Relaxed structures from a DFT study of Tl on Si's site at the double Shockley stacking fault (6,2) on (0001) in SiC (P63mc); 4H polytype

They can include metastable forms, forms that only their symmetry keeps from distorting, and reference structures, such as a clean host or a free molecule. Many lattices were held, and may come from another functional. Learned potentials proposed many of the starting structures, and made any amorphous part.

A periodic cell with the fault and a point defect at one site (144 C, 143 Si and 1 Tl atoms, charge -1), relaxed in r2SCAN:
288
Lattice="9.2277 -5.3276 0 0 10.6552 0 -1.538 0.8879 30.1994" pbc="T T T"
Si 4.615 -2.664 0.01
Si 7.692 -2.665 0.012
Si 3.077 0 0.01
Si 6.153 -0.001 0.01
Si 1.539 2.664 0.01
Si 4.614 2.664 0.01
Si 7.689 2.662 0.012
Si 0.001 5.327 0.013
Si 3.077 5.329 0.012
Si 6.153 5.327 0.013
Si 1.538 7.991 0.01
Si 0 10.654 0.01
C 4.615 -2.665 1.899
C 7.691 -2.665 1.9
C 0.001 -0.001 1.899
C 3.077 -0.001 1.899
C 6.153 -0.001 1.899
C 1.539 2.663 1.899
C 4.615 2.663 1.899
C 7.691 2.663 1.9
C 0.001 5.327 1.9
C 3.077 5.327 1.9
C 6.153 5.327 1.9
C 1.539 7.991 1.898
Si 7.691 -4.441 2.528
Si 3.077 -1.777 2.527
Si 6.153 -1.777 2.528
Si 1.539 0.887 2.527
Si 4.615 0.887 2.527
Si 7.691 0.887 2.528
Si 0.002 3.551 2.528
Si 3.077 3.551 2.528
Si 6.153 3.551 2.528
Si 1.539 6.215 2.528
Si 4.615 6.215 2.528
Si 0.001 8.878 2.527
C 7.691 -4.441 4.42
C 3.077 -1.777 4.419
C 6.153 -1.777 4.419
C 1.539 0.887 4.419
C 4.615 0.887 4.419
C 7.691 0.887 4.42
C 0.002 3.551 4.42
C 3.077 3.551 4.419
C 6.153 3.551 4.42
C 1.54 6.215 4.42
C 4.615 6.215 4.42
C 0.002 8.878 4.419
Si 4.615 -2.664 5.043
Si 7.691 -2.665 5.043
Si 0.001 -0.001 5.043
Si 3.077 -0.001 5.042
Si 6.153 -0.001 5.043
Si 1.539 2.663 5.043
Si 4.615 2.663 5.043
Si 7.691 2.663 5.043
Si 0.001 5.327 5.043
Si 3.077 5.327 5.043
Si 6.153 5.327 5.043
Si 1.539 7.991 5.043
C 4.615 -2.664 6.926
C 7.69 -2.664 6.926
C 0.001 0 6.926
C 3.077 0 6.926
C 6.153 0 6.926
C 1.539 2.664 6.926
C 4.615 2.664 6.926
C 7.691 2.664 6.926
C 0.001 5.327 6.926
C 3.077 5.327 6.926
C 6.153 5.327 6.926
C 1.539 7.991 6.926
Si 6.152 -3.552 7.559
Si 1.539 -0.888 7.558
Si 4.615 -0.888 7.559
Si 7.691 -0.888 7.559
Si 0.001 1.775 7.558
Si 3.076 1.775 7.558
Si 6.153 1.776 7.559
Si 1.539 4.439 7.559
Si 4.615 4.44 7.559
Si 7.691 4.439 7.559
Si 0.001 7.103 7.559
Si 3.077 7.103 7.559
C 6.152 -3.552 9.447
C 1.538 -0.887 9.446
C 4.614 -0.888 9.448
C 7.69 -0.888 9.447
C 0.001 1.776 9.446
C 3.076 1.776 9.446
C 6.152 1.776 9.447
C 1.538 4.44 9.448
C 4.614 4.44 9.447
C 7.69 4.44 9.448
C 0 7.104 9.447
C 3.077 7.104 9.447
Si 4.615 -2.664 10.076
Si 7.691 -2.665 10.073
Si 0.001 0 10.075
Si 3.076 0 10.075
Si 6.153 0 10.076
Si 1.539 2.663 10.075
Si 4.613 2.663 10.073
Si 7.69 2.663 10.076
Si 0 5.328 10.076
Si 3.077 5.328 10.076
Si 6.152 5.328 10.076
Si 1.539 7.993 10.073
C 4.615 -2.664 11.957
C 7.693 -2.665 11.951
C 0.001 0 11.956
C 3.076 0 11.956
C 6.153 0 11.957
C 1.538 2.664 11.956
C 4.612 2.662 11.951
C 7.69 2.663 11.957
C 0 5.329 11.957
C 3.076 5.328 11.957
C 6.152 5.327 11.957
C 1.539 7.994 11.952
Si 7.691 -4.44 12.587
Si 3.076 -1.775 12.587
Si 6.157 -1.779 12.584
Si 1.538 0.888 12.59
Si 4.614 0.888 12.587
Si 7.69 0.888 12.591
Si 6.148 3.549 12.584
Si 0.001 3.551 12.587
Si 3.076 3.551 12.587
Si 1.538 6.221 12.584
Si 4.614 6.216 12.591
Si 0.001 8.88 12.587
C 3.078 -1.774 14.466
C 6.163 -1.782 14.459
C 1.539 0.888 14.47
C 4.614 0.886 14.466
C 7.69 0.888 14.473
C 6.142 3.545 14.459
C 0.003 3.552 14.466
C 3.075 3.552 14.466
C 1.539 6.227 14.459
C 4.615 6.215 14.473
C 7.691 6.213 14.466
C -0.001 8.881 14.466
Si 6.157 -3.555 15.103
Si 1.538 -0.887 15.106
Si 4.628 -0.896 15.086
Si 7.695 -0.89 15.103
Si 0.001 1.775 15.106
Si 3.076 1.775 15.106
Si 6.148 1.773 15.103
Si 4.61 4.437 15.103
Si 7.677 4.432 15.087
Si 1.539 4.454 15.087
Si 0 7.108 15.103
Si 3.077 7.108 15.103
C 4.642 -0.904 16.948
C 7.663 4.424 16.948
C 1.538 4.471 16.948
C 1.538 -0.886 16.986
C 7.699 -0.891 16.985
C 0.003 1.774 16.987
C 3.074 1.774 16.986
C 6.145 1.769 16.985
C 4.605 4.437 16.985
C -0.002 7.112 16.985
C 3.079 7.112 16.985
C 6.159 7.096 16.985
Si 4.626 -2.667 17.616
Si 7.697 -2.668 17.622
Si 3.112 -0.021 17.594
Si 6.16 -0.009 17.616
Si 1.538 2.705 17.595
Si 4.607 2.659 17.621
Si 7.678 2.661 17.616
Si 0.003 5.339 17.616
Si 3.073 5.339 17.616
Si 6.144 5.319 17.616
Si 1.538 7.999 17.622
Si -0.036 10.634 17.594
C 3.301 -0.13 19.411
C 1.538 2.923 19.411
C -0.225 10.526 19.411
C 7.699 -2.67 19.507
C 6.192 -0.013 19.505
C 7.658 2.635 19.505
C 4.604 2.658 19.507
C 6.111 5.315 19.505
C -0.01 5.369 19.505
C 3.085 5.369 19.505
C 1.538 8.003 19.507
C 4.645 7.962 19.505
Si 6.164 -1.783 20.13
Tl 1.538 0.888 20.136
Si 4.654 0.867 20.12
Si 7.689 0.888 20.13
Si 6.139 3.545 20.13
Si -0.003 3.596 20.12
Si 3.078 3.596 20.12
Si 1.537 6.23 20.13
Si 4.613 6.215 20.13
Si 7.649 6.195 20.12
Si -0.038 8.855 20.12
Si 3.113 8.855 20.12
C 7.69 -4.44 22.024
C 3.075 -1.774 22.024
C 6.152 -1.776 22.026
C 4.612 0.887 22.024
C 7.689 0.888 22.025
C 0.001 3.551 22.024
C 3.074 3.551 22.024
C 6.15 3.551 22.025
C 1.537 6.217 22.025
C 4.613 6.216 22.025
C -0.001 8.881 22.024
C 1.537 0.888 22.31
Si 4.611 -0.887 22.653
Si 7.692 -0.888 22.652
Si -0.01 1.781 22.7
Si 3.084 1.781 22.7
Si 6.149 1.774 22.652
Si 1.537 4.438 22.653
Si 4.61 4.439 22.652
Si 7.691 4.441 22.653
Si -0.002 7.106 22.652
Si 3.076 7.106 22.652
Si 6.153 7.101 22.652
Si 1.537 9.757 22.7
C 4.611 -0.886 24.557
C 7.687 -0.886 24.554
C -0.024 1.79 24.595
C 3.099 1.79 24.594
C 6.154 1.777 24.554
C 1.537 4.437 24.557
C 4.615 4.442 24.553
C 7.692 4.441 24.557
C -0.001 7.101 24.554
C 3.076 7.101 24.554
C 6.148 7.104 24.554
C 1.538 9.74 24.594
Si 6.15 -1.775 25.171
Si 1.538 0.888 25.167
Si 4.621 0.89 25.187
Si 7.689 0.888 25.171
Si -0.006 3.557 25.187
Si 3.081 3.557 25.187
Si 6.153 3.553 25.171
Si 1.538 6.214 25.171
Si 4.614 6.216 25.171
Si 7.682 6.217 25.187
Si -0.002 8.872 25.187
Si 3.078 8.872 25.187
C 3.081 -1.779 27.076
C 6.153 -1.777 27.066
C 1.538 0.888 27.068
C 4.619 0.885 27.076
C 7.69 0.888 27.066
C 0 3.558 27.076
C 3.076 3.558 27.076
C 6.151 3.551 27.066
C 1.538 6.217 27.066
C 4.614 6.215 27.066
C 7.685 6.212 27.076
C -0.005 8.876 27.076
Si 4.617 -2.665 27.697
Si 7.69 -2.664 27.695
Si 0 0 27.694
Si 3.076 0 27.694
Si 6.155 -0.002 27.697
Si 1.538 2.664 27.694
Si 4.614 2.663 27.695
Si 7.687 2.662 27.697
Si 0.001 5.331 27.697
Si 3.076 5.331 27.697
Si 6.149 5.325 27.697
Si 1.538 7.991 27.695
C 4.617 -2.665 29.592
C 7.691 -2.664 29.591
C 0 -0.001 29.591
C 3.077 -0.001 29.591
C 6.154 -0.002 29.592
C 1.539 2.664 29.591
C 4.614 2.663 29.591
C 7.688 2.662 29.592
C 0.001 5.33 29.593
C 3.076 5.329 29.592
C 6.151 5.325 29.592
C 1.539 7.991 29.591

A periodic cell with the fault and a point defect at one site (144 C, 143 Si and 1 Tl atoms, charge -1), relaxed in r2SCAN:
288
Lattice="9.2277 -5.3276 0 0 10.6552 0 -1.538 0.8879 30.1994" pbc="T T T"
Si 4.627 -2.667 0.003
Si 7.698 -2.668 0.008
Si 6.161 -0.009 0.003
Si 4.607 2.66 0.008
Si 7.679 2.661 0.003
Si 0.004 5.339 0.003
Si 3.073 5.339 0.003
Si 6.144 5.319 0.003
Si 1.539 8 0.008
C 3.301 -0.129 1.796
C 1.539 2.922 1.796
C 9.005 5.198 1.795
C 7.703 -2.671 1.893
C 6.195 -0.013 1.89
C 7.658 2.635 1.89
C 4.603 2.657 1.893
C 6.111 5.315 1.89
C -0.008 5.37 1.89
C 3.086 5.37 1.89
C 1.539 8.005 1.893
C 4.648 7.962 1.89
Si 3.118 -1.797 2.51
Si 6.167 -1.784 2.519
Tl 1.539 0.888 2.531
Si 4.653 0.863 2.51
Si 7.691 0.888 2.52
Si 6.139 3.544 2.519
Si 0.003 3.598 2.51
Si 3.074 3.598 2.51
Si 1.539 6.232 2.519
Si 4.615 6.216 2.52
Si 7.652 6.191 2.51
Si -0.04 8.858 2.51
C 3.081 -1.772 4.419
C 6.157 -1.778 4.42
C 4.613 0.882 4.419
C 7.691 0.888 4.423
C 6.149 3.55 4.42
C 0.007 3.554 4.419
C 3.07 3.554 4.419
C 1.539 6.22 4.42
C 4.615 6.216 4.423
C 7.692 6.209 4.419
C -0.004 8.884 4.419
C 1.539 0.888 4.702
Si 4.616 -2.662 5.042
Si 7.697 -2.668 5.035
Si 6.152 -0.002 5.042
Si 4.608 2.66 5.035
Si 7.689 2.666 5.042
Si 0.003 5.328 5.042
Si 3.075 5.328 5.042
Si 6.153 5.326 5.042
Si 1.538 7.999 5.035
Si 3.085 -0.005 5.095
Si 1.539 2.673 5.096
Si -0.007 10.65 5.096
C 4.618 -2.664 6.938
C 7.693 -2.665 6.934
C 6.154 -0.003 6.938
C 4.61 2.662 6.934
C 7.685 2.664 6.938
C 0.002 5.332 6.938
C 3.074 5.332 6.938
C 6.149 5.324 6.938
C 1.538 7.996 6.934
C 3.098 -0.013 6.982
C 1.538 2.69 6.983
C -0.023 10.643 6.983
Si 1.538 -0.888 7.576
Si 4.625 -0.894 7.583
Si 7.693 -0.888 7.561
Si -0.001 1.777 7.576
Si 3.076 1.776 7.576
Si 6.149 1.773 7.561
Si 4.61 4.44 7.561
Si 7.678 4.433 7.583
Si 1.538 4.453 7.583
Si -0.002 7.107 7.561
Si 3.077 7.108 7.561
Si 6.154 7.101 7.561
C 4.622 -0.892 9.477
C 7.692 -0.888 9.462
C -0.002 1.777 9.472
C 3.076 1.777 9.472
C 6.15 1.774 9.462
C 1.537 4.45 9.477
C 4.611 4.44 9.462
C 7.681 4.436 9.477
C -0.002 7.106 9.462
C 3.076 7.106 9.462
C 6.152 7.102 9.462
C 1.537 9.766 9.472
Si 4.616 -2.666 10.086
Si 7.689 -2.663 10.084
Si 3.078 -0.001 10.085
Si 6.155 -0.001 10.086
Si 1.537 2.667 10.086
Si 4.614 2.664 10.084
Si 7.686 2.662 10.086
Si -0.002 5.332 10.086
Si 3.076 5.332 10.086
Si 6.147 5.327 10.086
Si 1.537 7.992 10.084
Si -0.003 10.654 10.086
C 7.688 -2.663 11.975
C -0.001 0 11.976
C 3.076 0 11.976
C 6.153 0.001 11.976
C 1.537 2.665 11.976
C 4.615 2.665 11.974
C 7.689 2.662 11.976
C -0.002 5.329 11.976
C 3.077 5.329 11.976
C 6.149 5.329 11.976
C 1.538 7.99 11.975
C 4.614 7.99 11.976
Si 7.689 -4.439 12.597
Si 3.075 -1.776 12.597
Si 6.151 -1.775 12.597
Si 1.538 0.888 12.596
Si 4.614 0.889 12.597
Si 7.689 0.888 12.6
Si -0.001 3.553 12.597
Si 3.076 3.552 12.597
Si 6.152 3.552 12.597
Si 1.538 6.216 12.597
Si 4.613 6.216 12.6
Si -0.001 8.879 12.597
C 7.689 -4.439 14.486
C 3.076 -1.776 14.486
C 6.151 -1.775 14.486
C 1.538 0.888 14.485
C 4.614 0.889 14.486
C 7.69 0.888 14.488
C -0.001 3.552 14.486
C 3.076 3.552 14.485
C 6.152 3.552 14.486
C 1.538 6.216 14.486
C 4.614 6.216 14.488
C 0 8.879 14.486
Si 6.152 -3.551 15.11
Si 1.538 -0.888 15.109
Si 4.613 -0.887 15.109
Si 7.689 -0.888 15.11
Si 0 1.776 15.109
Si 3.076 1.776 15.109
Si 6.152 1.776 15.11
Si 1.538 4.44 15.109
Si 4.614 4.44 15.11
Si 7.69 4.44 15.109
Si 0 7.104 15.11
Si 3.075 7.104 15.11
C 6.152 -3.551 16.996
C 1.538 -0.888 16.995
C 4.614 -0.888 16.996
C 7.69 -0.888 16.996
C 0 1.776 16.996
C 3.076 1.776 16.995
C 6.152 1.776 16.996
C 1.538 4.44 16.996
C 4.614 4.44 16.996
C 7.69 4.44 16.996
C 0 7.104 16.996
C 3.076 7.104 16.996
Si 4.614 -2.663 17.621
Si 7.69 -2.664 17.622
Si 0 0 17.621
Si 3.076 0 17.621
Si 6.152 0 17.621
Si 1.538 2.664 17.621
Si 4.614 2.664 17.622
Si 7.69 2.664 17.622
Si 0 5.328 17.621
Si 3.076 5.328 17.622
Si 6.152 5.328 17.621
Si 1.538 7.992 17.622
C 4.614 -2.663 19.506
C 7.69 -2.663 19.506
C 0 0.001 19.506
C 3.075 0.001 19.505
C 6.152 0.001 19.506
C 1.538 2.665 19.506
C 4.614 2.665 19.506
C 7.69 2.665 19.506
C 0 5.328 19.505
C 3.076 5.328 19.506
C 6.152 5.329 19.505
C 1.538 7.992 19.506
Si 7.69 -4.439 20.133
Si 3.075 -1.774 20.132
Si 6.152 -1.775 20.133
Si 1.538 0.889 20.133
Si 4.613 0.889 20.132
Si 7.69 0.889 20.132
Si 0 3.552 20.133
Si 3.076 3.553 20.133
Si 6.152 3.553 20.132
Si 1.537 6.216 20.132
Si 4.614 6.216 20.133
Si 0 8.881 20.133
C 7.689 -4.438 22.015
C 3.075 -1.774 22.013
C 6.152 -1.775 22.015
C 1.537 0.889 22.015
C 4.613 0.889 22.013
C 7.69 0.889 22.014
C 0 3.553 22.015
C 3.075 3.553 22.014
C 6.151 3.553 22.014
C 1.537 6.216 22.013
C 4.614 6.216 22.014
C 0 8.881 22.015
Si 6.152 -3.551 22.649
Si 1.538 -0.887 22.65
Si 4.614 -0.887 22.648
Si 7.689 -0.887 22.65
Si 3.075 1.777 22.649
Si 6.151 1.777 22.646
Si 1.537 4.441 22.65
Si 4.613 4.44 22.649
Si 7.689 4.441 22.65
Si 0 7.105 22.649
Si 3.075 7.105 22.646
Si 0 1.777 22.65
C 6.151 -3.551 24.536
C 1.538 -0.887 24.536
C 4.615 -0.887 24.534
C 7.69 -0.887 24.536
C 0 1.777 24.537
C 3.076 1.777 24.536
C 6.152 1.777 24.528
C 1.538 4.441 24.536
C 4.613 4.44 24.534
C 7.689 4.44 24.536
C 0 7.105 24.534
C 3.076 7.104 24.528
Si 7.69 -4.439 25.168
Si 6.152 -1.775 25.167
Si 1.538 0.889 25.168
Si 4.617 0.889 25.162
Si 7.688 0.891 25.162
Si 6.151 3.55 25.162
Si 0 3.553 25.168
Si 3.076 3.552 25.167
Si 1.54 6.218 25.162
Si 4.611 6.217 25.162
Si 0 8.881 25.167
Si 3.077 8.877 25.162
C 6.153 -1.776 27.046
C 1.542 0.887 27.046
C 4.621 0.889 27.037
C 7.687 0.894 27.037
C 6.15 3.546 27.037
C 0.001 3.555 27.046
C 3.076 3.552 27.046
C 1.542 6.221 27.037
C 4.608 6.216 27.037
C 7.687 6.214 27.046
C 0.001 8.881 27.046
C 3.08 8.874 27.037
Si 7.691 -2.664 27.688
Si 0.001 0.001 27.688
Si 3.09 -0.007 27.669
Si 6.156 0 27.683
Si 1.539 2.664 27.688
Si 4.613 2.661 27.684
Si 7.689 2.667 27.684
Si 0.001 5.343 27.669
Si 3.073 5.328 27.684
Si 6.14 5.321 27.669
Si 1.54 7.995 27.684
Si 4.617 7.989 27.683
C 3.105 -0.016 29.535
C 6.124 5.311 29.535
C 0.001 5.36 29.535
C 7.693 -2.665 29.574
C 0.001 0.003 29.574
C 6.163 -0.001 29.571
C 1.537 2.663 29.574
C 4.609 2.656 29.572
C 7.687 2.673 29.572
C 3.067 5.326 29.572
C 1.543 8.001 29.572
C 4.621 7.984 29.571
Si 1.574 0.868 30.18
Si 0.001 3.593 30.181
Si 7.655 6.195 30.18

A periodic cell with the fault and a point defect at one site (144 C, 143 Si and 1 Tl atoms, charge -1), relaxed in r2SCAN:
288
Lattice="9.2277 -5.3276 0 0 10.6552 0 -1.538 0.8879 30.1994" pbc="T T T"
Si 4.625 -2.669 -0.002
Tl 0.001 0 0.044
Si 6.153 0 0.006
Si 4.606 2.658 -0.001
Si 0.001 5.338 -0.001
Si 3.077 5.328 0.006
C 4.617 -2.665 1.896
C 7.692 -2.666 1.896
C 3.076 -0.001 1.896
C 6.153 0 1.9
C 1.539 2.662 1.896
C 4.614 2.663 1.896
C 7.692 2.665 1.897
C 0.002 5.329 1.896
C 3.078 5.327 1.9
C 6.155 5.327 1.896
C 1.539 7.992 1.896
C 0.002 -0.001 2.204
Si 3.076 -1.775 2.525
Si 6.156 -1.777 2.525
Si 4.614 0.886 2.525
Si 7.691 0.89 2.525
Si 0.002 3.549 2.525
Si 3.075 3.551 2.525
Si 6.155 3.552 2.525
Si 1.54 6.217 2.525
Si 4.617 6.213 2.524
Si 7.679 -4.433 2.579
Si 1.552 0.894 2.579
Si 0.002 8.865 2.579
C 3.075 -1.775 4.43
C 6.151 -1.774 4.426
C 4.619 0.889 4.427
C 7.691 0.884 4.426
C 0.002 3.548 4.429
C 3.08 3.554 4.426
C 6.156 3.553 4.43
C 1.54 6.212 4.426
C 4.612 6.216 4.426
C 7.666 -4.425 4.471
C 1.565 0.902 4.471
C 0.002 8.85 4.471
Si 4.614 -2.663 5.045
Si 0.001 0 5.041
Si 6.153 0 5.044
Si 4.617 2.665 5.045
Si 0.002 5.325 5.045
Si 3.078 5.327 5.044
Si 7.685 -2.658 5.061
Si 3.086 0.001 5.061
Si 1.545 2.67 5.061
Si 7.689 2.655 5.061
Si 6.145 5.329 5.061
Si 1.542 7.983 5.061
C 4.616 -2.664 6.939
C 7.691 -2.657 6.949
C 0.001 0 6.941
C 3.083 -0.003 6.949
C 6.153 0 6.939
C 1.539 2.671 6.949
C 4.613 2.663 6.939
C 7.685 2.661 6.949
C 0.001 5.33 6.939
C 3.077 5.328 6.939
C 6.147 5.325 6.949
C 1.545 7.988 6.949
Si 6.153 -3.552 7.568
Si 1.539 -0.888 7.567
Si 4.618 -0.89 7.57
Si 7.691 -0.884 7.569
Si 0.001 1.777 7.567
Si 3.076 1.776 7.568
Si 6.149 1.775 7.569
Si 1.538 4.444 7.569
Si 4.611 4.438 7.569
Si 7.69 4.44 7.567
Si 0.001 7.104 7.568
Si 3.08 7.102 7.57
C 6.152 -3.551 9.463
C 1.539 -0.888 9.464
C 4.616 -0.889 9.465
C 7.69 -0.885 9.465
C 0 1.777 9.463
C 3.076 1.776 9.463
C 6.15 1.775 9.465
C 1.538 4.442 9.465
C 4.612 4.439 9.465
C 7.69 4.44 9.463
C 0 7.104 9.463
C 3.078 7.103 9.465
Si 4.616 -2.664 10.084
Si 7.691 -2.663 10.082
Si 0 0 10.083
Si 3.077 0 10.082
Si 6.152 0 10.085
Si 1.538 2.665 10.082
Si 4.613 2.664 10.084
Si 7.689 2.664 10.082
Si 0 5.329 10.084
Si 3.076 5.328 10.085
Si 6.152 5.327 10.082
Si 1.539 7.992 10.082
C 4.614 -2.663 11.972
C 7.69 -2.663 11.971
C 0 0 11.971
C 3.077 0 11.971
C 6.152 0 11.972
C 1.538 2.665 11.971
C 4.614 2.664 11.972
C 7.69 2.664 11.971
C 0 5.328 11.972
C 3.076 5.328 11.972
C 6.152 5.328 11.971
C 1.538 7.992 11.971
Si 7.69 -4.439 12.594
Si 3.076 -1.775 12.595
Si 6.152 -1.775 12.596
Si 1.538 0.889 12.594
Si 4.614 0.888 12.596
Si 7.69 0.889 12.596
Si 0 3.552 12.595
Si 3.076 3.552 12.596
Si 6.152 3.552 12.595
Si 1.538 6.216 12.596
Si 4.614 6.216 12.596
Si 0 8.88 12.594
C 7.69 -4.439 14.481
C 3.076 -1.775 14.482
C 6.152 -1.775 14.482
C 1.538 0.889 14.481
C 4.614 0.889 14.482
C 7.69 0.888 14.482
C 0 3.552 14.482
C 3.076 3.552 14.482
C 6.152 3.552 14.482
C 1.538 6.216 14.482
C 4.614 6.216 14.482
C 0 8.88 14.481
Si 6.152 -3.551 15.108
Si 1.538 -0.887 15.107
Si 4.614 -0.887 15.107
Si 7.69 -0.888 15.107
Si 0 1.776 15.107
Si 3.076 1.777 15.107
Si 6.152 1.777 15.107
Si 1.538 4.44 15.107
Si 4.614 4.44 15.107
Si 7.69 4.44 15.107
Si 0 7.104 15.107
Si 3.076 7.104 15.107
C 6.152 -3.551 16.992
C 1.538 -0.887 16.991
C 4.614 -0.887 16.991
C 7.69 -0.887 16.991
C 0 1.777 16.991
C 3.076 1.777 16.991
C 6.152 1.777 16.991
C 1.538 4.441 16.991
C 4.614 4.441 16.991
C 7.69 4.441 16.991
C 0 7.104 16.991
C 3.076 7.105 16.991
Si 4.614 -2.663 17.619
Si 7.69 -2.663 17.619
Si 0 0.001 17.619
Si 3.075 0.001 17.618
Si 6.152 0.001 17.618
Si 1.538 2.665 17.619
Si 4.614 2.665 17.618
Si 7.69 2.665 17.619
Si 0 5.328 17.618
Si 3.076 5.329 17.618
Si 6.152 5.329 17.619
Si 1.537 7.993 17.618
C 4.613 -2.662 19.501
C 7.689 -2.662 19.502
C -0.001 0.001 19.502
C 3.074 0.002 19.5
C 6.151 0.001 19.5
C 1.537 2.665 19.501
C 4.614 2.666 19.5
C 7.689 2.665 19.501
C -0.001 5.328 19.5
C 3.075 5.329 19.5
C 6.151 5.329 19.502
C 1.537 7.993 19.5
Si 7.689 -4.438 20.131
Si 3.074 -1.774 20.129
Si 6.151 -1.775 20.131
Si 1.537 0.89 20.131
Si 4.613 0.89 20.128
Si 7.689 0.889 20.129
Si -0.001 3.553 20.131
Si 3.075 3.554 20.129
Si 6.151 3.553 20.131
Si 1.537 6.217 20.128
Si 4.613 6.217 20.131
Si -0.001 8.881 20.131
C 7.688 -4.438 22.01
C 3.074 -1.774 22.007
C 6.15 -1.774 22.011
C 1.537 0.89 22.011
C 4.613 0.89 22.006
C 7.688 0.888 22.007
C -0.001 3.553 22.011
C 3.076 3.554 22.007
C 6.151 3.553 22.011
C 1.537 6.217 22.006
C 4.612 6.218 22.011
C -0.002 8.88 22.011
Si 6.151 -3.551 22.649
Si 1.537 -0.886 22.646
Si 4.61 -0.885 22.643
Si 7.689 -0.886 22.646
Si -0.002 1.777 22.649
Si 3.077 1.779 22.643
Si 6.151 1.775 22.644
Si 1.539 4.442 22.644
Si 4.612 4.441 22.646
Si 7.689 4.442 22.649
Si -0.002 7.102 22.643
Si 3.073 7.107 22.643
C 6.151 -3.551 24.533
C 1.537 -0.887 24.53
C 4.608 -0.885 24.526
C 7.689 -0.888 24.53
C 0 1.777 24.534
C 3.08 1.781 24.526
C 6.152 1.771 24.526
C 1.543 4.443 24.526
C 4.614 4.441 24.53
C 7.689 4.44 24.533
C -0.001 7.099 24.526
C 3.071 7.108 24.526
Si 7.689 -4.439 25.179
Si 3.073 -1.774 25.164
Si 6.145 -1.772 25.156
Si 1.544 0.893 25.156
Si 4.614 0.889 25.161
Si 7.69 0.886 25.165
Si 6.152 3.545 25.156
Si 0.006 3.556 25.156
Si 3.078 3.554 25.165
Si 1.538 6.216 25.161
Si 4.607 6.221 25.156
Si -0.001 8.873 25.156
C 3.075 -1.774 27.047
C 6.139 -1.766 27.025
C 1.554 0.895 27.025
C 4.615 0.888 27.04
C 7.69 0.886 27.047
C 6.15 3.535 27.025
C 0.014 3.562 27.025
C 3.078 3.553 27.047
C 1.539 6.216 27.04
C 4.599 6.222 27.025
C 0.003 8.863 27.025
C 7.69 -4.439 27.066
Si 4.616 -2.665 27.678
Si 7.691 -2.624 27.662
Si 0.035 -0.02 27.662
Si 3.082 0.001 27.686
Si 6.149 0.005 27.686
Si 1.537 2.663 27.678
Si 4.612 2.659 27.686
Si 7.691 2.666 27.678
Si 0.004 5.332 27.686
Si 3.071 5.329 27.686
Si 6.118 5.308 27.662
Si 1.541 7.986 27.686
C 7.691 -2.406 29.482
C 0.224 -0.129 29.482
C 5.929 5.198 29.482
C 4.624 -2.669 29.573
C 3.118 -0.008 29.579
C 6.14 0.039 29.579
C 4.588 2.633 29.579
C 1.531 2.659 29.573
C 7.691 2.673 29.573
C 3.037 5.319 29.579
C 0.014 5.367 29.579
C 1.567 7.961 29.579
Si 6.15 -1.734 30.19
Si 1.577 0.87 30.19
Si 6.119 3.527 30.19
Si 0.005 3.593 30.19
Si 4.577 6.197 30.19
Si 0.036 8.855 30.19
